Relaxed structures: P42/mnm MgH2(110) on I-42d CuInSe2(101)

2 cells of MgH2(110) on 1 of CuInSe2(101), with [001] along [010]; the film is strained by +2.7% and −3.2% in the plane and +1.0% along its normal. The learned potential PET-MAD placed the film on the substrate, for up to three pairs of terminations. DFT then relaxed up to 6 Å on each side of the interface, with the rest of the substrate held and the rest of the film rigid, and the same atoms of each slab alone.

The interface (10 Cu, 48 H, 10 In, 24 Mg and 20 Se atoms), relaxed in r2SCAN+rVV10:
112
Lattice="5.7861 0 0 2.893 6.4874 0 0 0 57.6" pbc="T T F"
Se 7.171 5.8 6.687
Se 4.601 3.359 7.855
In 3.33 1.174 8.063
In 2.916 5.156 8.63
Se 1.32 0.78 9.59
Cu 5.642 2.715 9.912
Se 7.078 4.567 10.625
Cu 2.911 0.029 11.254
Se 4.328 1.921 11.781
In 2.893 3.944 12.576
Se 4.514 5.888 13.223
In 5.786 1.345 13.871
Se 7.233 3.368 14.674
Cu 5.786 5.234 15.165
Se 4.165 0.691 15.813
Cu 2.893 2.635 16.46
Se 4.34 4.502 16.951
In 5.786 0.037 17.755
Se 1.621 1.981 18.402
In 5.786 3.926 19.049
Se 7.233 5.948 19.853
Cu 2.893 1.327 20.344
Se 4.165 3.271 20.992
Cu 2.893 5.216 21.639
Se 1.446 0.595 22.13
In 5.786 2.617 22.934
Se 7.407 4.561 23.581
In 2.893 0.018 24.228
Se 4.34 2.041 25.032
Cu 2.893 3.907 25.523
Se 4.165 5.852 26.171
Cu 5.674 1.22 26.899
Se 7.161 3.121 27.191
In 5.86 5.205 28.051
Se 4.522 0.62 28.948
In 2.829 2.584 29.254
Se 4.206 4.662 29.957
Cu 0.182 0.081 30.957
Se 1.307 2.177 31.314
Cu 5.504 3.979 31.829
H 5.894 5.483 32.377
H 2.868 5.784 32.391
H 4.5 3.544 33.14
Mg 2.912 2.29 33.597
Mg 4.389 5.689 33.619
H 4.355 1.05 33.689
Mg 7.278 5.483 33.699
Mg 5.882 2.218 33.825
H 1.531 1.03 34.048
H 7.344 3.568 33.954
H 2.985 5.527 34.906
H 5.807 5.516 34.923
H 3.035 2.408 35.59
H 5.811 2.414 35.662
H 1.515 0.403 36.838
H 4.413 0.39 36.838
Mg 1.536 2.375 36.843
Mg 4.407 2.368 36.911
H 4.411 4.337 36.913
H 7.307 4.333 36.862
Mg 2.969 5.599 36.87
Mg 5.853 5.603 36.865
H 2.968 2.365 38.12
H 5.861 2.365 38.12
H 2.968 5.609 38.807
H 5.861 5.609 38.807
H 1.522 1.09 40.058
H 4.415 1.09 40.058
Mg 2.969 2.366 40.059
Mg 5.861 2.366 40.059
H 4.415 3.642 40.059
H 7.308 3.642 40.059
Mg 4.415 5.609 40.059
Mg 7.308 5.609 40.059
H 2.968 5.609 41.31
H 5.861 5.609 41.31
H 2.968 2.366 41.997
H 5.861 2.366 41.997
H 1.522 0.398 43.249
H 4.415 0.398 43.249
Mg 1.522 2.365 43.249
Mg 4.415 2.365 43.249
H 4.415 4.333 43.249
H 7.308 4.333 43.249
Mg 2.968 5.609 43.249
Mg 5.861 5.609 43.249
H 2.968 2.365 44.5
H 5.861 2.365 44.5
H 2.968 5.609 45.188
H 5.861 5.609 45.188
H 1.522 1.073 46.416
H 4.415 1.073 46.416
H 4.415 3.645 46.414
H 7.308 3.645 46.414
Mg 4.415 5.602 46.387
Mg 7.308 5.602 46.387
Mg 2.97 2.36 46.489
Mg 5.863 2.36 46.489
H 2.97 5.609 47.637
H 5.863 5.609 47.637
H 2.967 2.358 48.414
H 5.86 2.358 48.414
Mg 2.972 5.602 49.487
Mg 5.865 5.602 49.487
H 1.524 0.33 49.721
H 4.417 0.33 49.721
H 4.417 4.381 49.719
H 7.31 4.381 49.719
Mg 1.528 2.356 49.826
Mg 4.421 2.356 49.826
H 2.974 2.359 50.948
H 5.867 2.359 50.948

The strained slab of P42/mnm MgH2(110) alone (48 H and 24 Mg atoms), relaxed in r2SCAN+rVV10:
72
Lattice="5.7861 0 0 2.893 6.4874 0 0 0 32" pbc="T T F"
H 2.959 5.611 6.704
H 5.853 5.611 6.704
Mg 4.406 5.614 7.832
Mg 7.299 5.614 7.832
H 1.513 1.152 7.914
H 4.406 1.152 7.914
H 4.406 3.589 7.916
H 7.299 3.589 7.916
Mg 2.96 2.37 8.159
Mg 5.853 2.371 8.159
H 2.959 5.618 9.232
H 5.852 5.618 9.232
H 2.959 2.373 10.009
H 5.852 2.373 10.009
H 1.512 0.417 11.222
H 4.405 0.417 11.222
H 4.405 4.334 11.222
H 7.298 4.334 11.222
Mg 2.959 5.619 11.163
Mg 5.851 5.619 11.162
Mg 1.512 2.376 11.27
Mg 4.405 2.375 11.27
H 2.958 2.38 12.467
H 5.851 2.38 12.467
H 2.958 5.624 13.154
H 5.851 5.624 13.154
H 1.512 1.104 14.405
H 4.405 1.104 14.405
Mg 2.958 2.38 14.405
Mg 5.851 2.38 14.405
H 4.405 3.656 14.406
H 7.298 3.656 14.406
Mg 4.405 5.624 14.405
Mg 7.298 5.624 14.405
H 2.958 5.623 15.657
H 5.851 5.623 15.657
H 2.958 2.38 16.344
H 5.851 2.38 16.344
H 1.512 0.412 17.596
H 4.405 0.412 17.596
Mg 1.512 2.38 17.596
Mg 4.405 2.38 17.596
H 4.405 4.348 17.595
H 7.298 4.348 17.595
Mg 2.958 5.624 17.596
Mg 5.851 5.624 17.596
H 2.958 2.38 18.847
H 5.851 2.38 18.847
H 2.958 5.624 19.535
H 5.851 5.624 19.535
Mg 4.405 5.616 20.734
Mg 7.298 5.616 20.734
H 1.512 1.088 20.763
H 4.405 1.088 20.763
Mg 2.96 2.374 20.836
Mg 5.853 2.374 20.836
H 4.405 3.659 20.761
H 7.298 3.659 20.761
H 2.96 5.623 21.984
H 5.853 5.623 21.984
H 2.957 2.372 22.761
H 5.85 2.372 22.761
Mg 2.962 5.616 23.834
Mg 5.855 5.616 23.834
H 1.514 0.345 24.068
H 4.407 0.345 24.068
H 4.407 4.396 24.066
H 7.3 4.396 24.066
Mg 1.518 2.37 24.173
Mg 4.411 2.37 24.173
H 2.964 2.373 25.295
H 5.857 2.373 25.295

The interface (10 Cu, 48 H, 10 In, 24 Mg and 20 Se atoms), relaxed in r2SCAN+rVV10:
112
Lattice="5.7861 0 0 2.893 6.4874 0 0 0 60.48" pbc="T T F"
Se 1.609 2.059 7.921
Cu 5.787 0.679 8.694
Cu 6.081 3.376 9.289
Se 7.09 5.729 9.468
In 2.775 1.387 10.112
Se 4.431 3.284 10.927
In 2.871 5.309 11.516
Se 1.455 0.802 12.318
Cu 5.786 2.654 12.81
Se 7.058 4.598 13.458
Cu 2.893 0.055 14.105
Se 4.34 1.922 14.596
In 2.893 3.944 15.4
Se 4.514 5.888 16.047
In 5.786 1.345 16.695
Se 7.233 3.368 17.498
Cu 5.786 5.234 17.989
Se 4.165 0.691 18.637
Cu 2.893 2.635 19.284
Se 4.34 4.502 19.775
In 5.786 0.037 20.579
Se 1.621 1.981 21.226
In 5.786 3.926 21.873
Se 7.233 5.948 22.677
Cu 2.893 1.327 23.168
Se 4.165 3.271 23.816
Cu 2.893 5.216 24.463
Se 1.446 0.595 24.954
In 5.786 2.617 25.758
Se 7.407 4.561 26.405
In 2.893 0.018 27.052
Se 4.33 2.039 27.856
Cu 2.832 3.861 28.378
Se 4.132 5.828 28.931
Cu 5.715 1.238 29.656
Se 1.401 3.107 30.172
In 5.821 5.244 30.82
Se 4.541 0.59 31.636
In 3.022 2.584 32.166
Se 4.134 4.848 32.753
H 2.222 2.116 33.852
H 5 2.06 34.18
H 6.572 3.948 35.229
Mg 5.029 5.106 35.245
H 6.46 6.455 35.165
Mg 6.457 1.961 35.263
H 3.614 6.484 35.319
Mg 3.637 1.961 35.397
Mg 7.95 5.264 35.406
H 3.523 3.923 35.539
H 2.117 1.918 36.511
H 5.075 1.912 36.644
H 5.062 5.22 37.224
H 7.905 5.268 37.288
H 0.706 0.688 38.531
H 3.577 0.696 38.522
Mg 2.137 1.963 38.509
Mg 5.038 1.961 38.532
H 3.579 3.242 38.483
H 6.489 3.243 38.506
Mg 3.595 5.212 38.499
Mg 6.475 5.215 38.529
H 5.035 5.211 39.762
H 7.928 5.211 39.762
H 2.142 1.968 40.45
H 5.035 1.968 40.45
H 0.695 0 41.701
H 3.588 0 41.701
Mg 3.588 1.968 41.701
Mg 6.481 1.968 41.701
H 3.588 3.936 41.701
H 6.481 3.936 41.701
Mg 5.035 5.212 41.701
Mg 7.928 5.212 41.701
H 2.141 1.967 42.953
H 5.035 1.967 42.953
H 5.035 5.212 43.64
H 7.928 5.212 43.64
H 0.695 0.692 44.891
H 3.588 0.692 44.891
Mg 2.142 1.968 44.891
Mg 5.035 1.968 44.891
H 3.588 3.244 44.892
H 6.481 3.244 44.892
Mg 3.588 5.212 44.891
Mg 6.481 5.212 44.891
H 5.035 5.211 46.143
H 7.928 5.211 46.143
H 2.142 1.968 46.83
H 5.035 1.968 46.83
Mg 3.588 1.96 48.029
Mg 6.481 1.96 48.029
H 0.695 0.004 48.057
H 3.588 0.004 48.057
H 3.588 3.919 48.059
H 6.481 3.919 48.059
Mg 5.036 5.205 48.132
Mg 7.929 5.205 48.132
H 2.143 1.967 49.28
H 5.036 1.967 49.28
H 5.034 5.204 50.056
H 7.927 5.204 50.056
Mg 2.145 1.96 51.129
Mg 5.038 1.96 51.129
H 0.697 0.74 51.361
H 3.59 0.74 51.361
H 3.59 3.176 51.363
H 6.483 3.176 51.363
Mg 3.594 5.202 51.468
Mg 6.487 5.202 51.468
H 5.041 5.205 52.591
H 7.934 5.205 52.591
